Relaxed structures: R-3m NaScO2(10-14) on Pna21 ZnCl2(010)

2 cells of NaScO2(10-14) on 1 of ZnCl2(010), with [1-210] along [001]; the film is strained by −1.7% and −4.0% in the plane and +1.8% along its normal. The learned potential PET-MAD placed the film on the substrate, for up to three pairs of terminations. DFT then relaxed up to 6 Å on each side of the interface, with the rest of the substrate held and the rest of the film rigid, and the same atoms of each slab alone.

The interface (20 Cl, 16 Na, 32 O, 16 Sc and 10 Zn atoms), relaxed in r2SCAN+rVV10:
94
Lattice="6.0558 0 0 0 6.3673 0 0 0 50.4" pbc="T T F"
Cl 0.786 3.21 7.078
Cl 3.706 5.823 7.601
Zn 2.578 3.917 7.918
Cl 3.825 2.721 9.386
Cl 0.764 0.401 9.461
Zn 3.042 0.617 9.455
Cl 3.786 5.943 11.347
Cl 0.75 3.685 11.404
Zn 0.004 5.832 11.382
Cl 0.754 0.51 13.257
Zn 6.044 2.644 13.278
Cl 3.771 2.719 13.264
Cl 0.743 3.648 15.17
Zn 3.016 3.723 15.157
Cl 3.781 5.857 15.177
Cl 0.743 0.464 17.03
Zn 3.016 0.539 17.043
Cl 3.781 2.673 17.023
Cl 0.754 3.694 18.942
Zn 6.044 5.828 18.922
Cl 3.771 5.903 18.935
Cl 0.735 0.533 20.786
Cl 3.731 2.674 20.754
Zn 6.003 2.651 20.806
Cl 0.679 3.845 22.595
Zn 2.927 3.583 22.654
Cl 3.753 5.674 22.983
Cl 0.502 0.933 24.378
Cl 3.684 2.456 24.47
Zn 2.576 0.248 24.645
O 2.557 6.178 26.526
Na 0.948 4.321 26.827
Na 4.032 4.31 26.821
Sc 0.925 1.124 27.119
O 5.509 6.114 27.145
Sc 4.042 1.138 27.218
O 2.468 2.553 27.332
O 5.518 2.559 27.289
O 0.98 1.194 29.233
O 3.985 1.196 29.257
Sc 2.474 2.664 29.398
Sc 5.52 2.668 29.423
Na 5.516 5.805 29.431
Na 2.48 5.805 29.487
O 0.968 4.07 29.602
O 3.996 4.064 29.6
O 2.48 2.697 31.583
O 5.511 2.692 31.567
Na 0.967 0.945 31.724
Na 3.995 0.947 31.728
Sc 0.969 4.124 31.745
Sc 3.994 4.123 31.738
O 2.481 5.553 31.878
O 5.509 5.553 31.878
O 0.966 4.222 33.893
O 3.994 4.222 33.893
Na 2.481 2.458 34.035
Na 5.509 2.458 34.035
Sc 2.481 5.642 34.035
Sc 5.509 5.642 34.035
O 0.968 0.697 34.177
O 3.995 0.697 34.177
O 2.48 5.733 36.192
O 5.508 5.733 36.192
Sc 0.967 0.786 36.334
Sc 3.995 0.786 36.334
Na 0.967 3.97 36.333
Na 3.995 3.97 36.333
O 2.481 2.208 36.475
O 5.509 2.208 36.475
O 0.966 0.877 38.49
O 3.994 0.877 38.49
Sc 2.481 2.298 38.632
Sc 5.509 2.298 38.632
Na 2.481 5.481 38.632
Na 5.509 5.481 38.632
O 0.968 3.72 38.774
O 3.995 3.72 38.774
O 2.482 2.378 40.76
O 5.51 2.378 40.76
Na 0.968 0.642 40.904
Na 3.996 0.642 40.904
Sc 0.967 3.775 40.938
Sc 3.995 3.775 40.938
O 2.482 5.24 41.047
O 5.51 5.24 41.047
O 0.97 3.922 43.055
O 3.998 3.922 43.055
Sc 2.481 5.402 43.092
Sc 5.509 5.402 43.092
O 0.97 0.353 43.313
O 3.998 0.353 43.313
Na 2.484 2.132 43.356
Na 5.512 2.132 43.356

The strained slab of R-3m NaScO2(10-14) alone (16 Na, 32 O and 16 Sc atoms), relaxed in r2SCAN+rVV10:
64
Lattice="6.0558 0 0 0 6.3673 0 0 0 30.24" pbc="T T F"
Na 0.95 4.33 6.937
Na 3.978 4.33 6.937
O 2.464 6.111 6.969
O 5.492 6.111 6.969
Sc 0.95 1.064 7.196
Sc 3.978 1.064 7.196
O 2.464 2.542 7.233
O 5.492 2.542 7.233
O 0.95 1.216 9.24
O 3.978 1.216 9.24
Sc 2.464 2.684 9.355
Sc 5.492 2.684 9.355
Na 2.464 5.818 9.395
Na 5.492 5.818 9.395
O 0.95 4.082 9.536
O 3.978 4.082 9.536
O 2.464 2.725 11.517
O 5.492 2.725 11.517
Na 0.95 0.973 11.666
Na 3.978 0.973 11.666
Sc 0.95 4.151 11.68
Sc 3.978 4.151 11.68
O 2.464 5.58 11.815
O 5.492 5.58 11.815
O 0.949 4.249 13.829
O 3.977 4.249 13.829
Na 2.464 2.486 13.971
Na 5.492 2.486 13.971
Sc 2.464 5.67 13.971
Sc 5.492 5.67 13.971
O 0.95 0.724 14.113
O 3.978 0.724 14.113
O 2.463 5.761 16.128
O 5.491 5.761 16.128
Sc 0.95 0.814 16.27
Sc 3.978 0.814 16.27
Na 0.95 3.997 16.269
Na 3.978 3.997 16.269
O 2.464 2.236 16.412
O 5.492 2.236 16.412
O 0.949 0.905 18.426
O 3.977 0.905 18.426
Sc 2.464 2.325 18.568
Sc 5.492 2.325 18.568
Na 2.464 5.509 18.568
Na 5.492 5.509 18.568
O 0.95 3.747 18.71
O 3.978 3.747 18.71
O 2.465 2.406 20.696
O 5.493 2.406 20.696
Na 0.951 0.669 20.84
Na 3.979 0.669 20.84
Sc 0.95 3.803 20.874
Sc 3.977 3.803 20.874
O 2.465 5.268 20.983
O 5.492 5.268 20.983
O 0.953 3.95 22.992
O 3.981 3.95 22.992
Sc 2.464 5.43 23.028
Sc 5.492 5.43 23.028
O 0.953 0.38 23.25
O 3.98 0.38 23.25
Na 2.467 2.159 23.293
Na 5.495 2.159 23.293

The interface (20 Cl, 16 Na, 32 O, 16 Sc and 10 Zn atoms), relaxed in r2SCAN+rVV10:
94
Lattice="6.0558 0 0 0 6.3673 0 0 0 50.4" pbc="T T F"
Cl 3.925 2.832 7.145
Cl 0.866 0.463 7.385
Zn 2.947 1.141 7.913
Zn 0.008 5.844 9.247
Cl 0.779 3.71 9.343
Cl 3.795 5.902 9.252
Cl 0.765 0.525 11.135
Zn 0.001 2.659 11.198
Cl 3.779 2.723 11.194
Cl 0.743 3.648 13.102
Zn 3.016 3.723 13.089
Cl 3.781 5.857 13.109
Cl 0.743 0.464 14.962
Zn 3.016 0.539 14.976
Cl 3.781 2.673 14.955
Cl 0.754 3.694 16.875
Zn 6.044 5.828 16.854
Cl 3.771 5.903 16.868
Cl 0.754 0.51 18.72
Zn 6.044 2.644 18.741
Cl 3.771 2.719 18.728
Cl 3.676 5.859 20.529
Zn 3.008 3.698 20.632
Cl 0.734 3.624 20.653
Zn 2.968 0.517 22.411
Cl 3.85 2.604 22.431
Cl 0.755 0.625 22.871
Cl 3.818 5.677 24.133
Cl 1.069 3.711 24.475
Zn 0.02 5.686 24.602
O 5.868 5.905 26.53
Na 1.322 1.37 26.827
Na 4.294 1.353 26.766
Sc 1.333 4.504 27.069
O 2.788 5.908 27.065
O 2.846 3.114 27.228
Sc 4.293 4.571 27.154
O 5.803 3.114 27.281
O 1.284 4.458 29.175
O 4.333 4.492 29.197
Sc 5.837 3.007 29.342
Sc 2.807 3.004 29.362
Na 2.795 6.231 29.365
Na 5.85 6.236 29.408
O 1.296 1.604 29.534
O 4.32 1.601 29.544
O 2.807 2.977 31.505
O 5.835 2.971 31.523
Sc 1.292 1.545 31.681
Sc 4.322 1.543 31.676
Na 1.292 4.722 31.662
Na 4.321 4.724 31.664
O 2.807 0.116 31.816
O 5.835 0.116 31.816
O 1.292 1.446 33.831
O 4.32 1.446 33.831
Sc 2.806 0.026 33.972
Sc 5.834 0.026 33.972
Na 2.806 3.21 33.972
Na 5.834 3.21 33.972
O 1.293 4.972 34.114
O 4.321 4.972 34.114
O 2.806 6.302 36.129
O 5.833 6.302 36.129
Na 1.292 1.698 36.27
Na 4.32 1.698 36.27
Sc 1.292 4.882 36.271
Sc 4.32 4.882 36.271
O 2.807 3.46 36.413
O 5.835 3.46 36.413
O 1.292 4.791 38.427
O 4.32 4.791 38.427
Na 2.806 0.187 38.569
Na 5.834 0.187 38.569
Sc 2.806 3.371 38.569
Sc 5.834 3.371 38.569
O 1.293 1.949 38.711
O 4.321 1.949 38.711
O 2.808 3.29 40.697
O 5.836 3.29 40.697
Na 1.293 5.027 40.842
Na 4.321 5.027 40.842
Sc 1.292 1.893 40.876
Sc 4.32 1.893 40.876
O 2.807 0.428 40.985
O 5.835 0.428 40.985
Sc 2.806 0.266 43.029
Sc 5.834 0.266 43.029
O 1.295 1.746 42.993
O 4.323 1.746 42.993
Na 2.809 3.537 43.294
Na 5.837 3.537 43.294
O 1.295 5.316 43.251
O 4.323 5.316 43.251
